Relaxed crystal structures

Mg3ZnSe4 (P-43m), relaxed in r2SCANh:
{"group": "P-43m", "cell": {"a": 5.875}, "sites": [["Mg", "3c", 0, 0.5, 0.5], ["Zn", "1a", 0, 0, 0], ["Se", "4e", 0.2437, 0.2437, 0.2437]]}

Mg3ZnSe4 (Pmn21), relaxed in r2SCANh:
{"group": "Pmn2_1", "cell": {"a": 8.33, "b": 7.212, "c": 6.756}, "sites": [["Zn", "2a", 0, 0.8314, 0], ["Mg", "2a", 0, 0.1621, 0.498], ["Mg", "4b", 0.2488, 0.3316, -0.0009], ["Se", "2a", 0, 0.8294, 0.365], ["Se", "2a", 0, 0.1542, 0.8796], ["Se", "4b", 0.2568, 0.3293, 0.3806]]}

Hg4BeSe5 (I-4), relaxed in r2SCANh:
{"group": "I-4", "cell": {"a": 9.374, "c": 5.959}, "sites": [["Hg", "8g", 0.1015, 0.2881, 0.4985], ["Be", "2a", 0, 0, 0], ["Se", "2c", 0, 0.5, 0.25], ["Se", "8g", 0.0844, 0.8201, 0.7878]]}
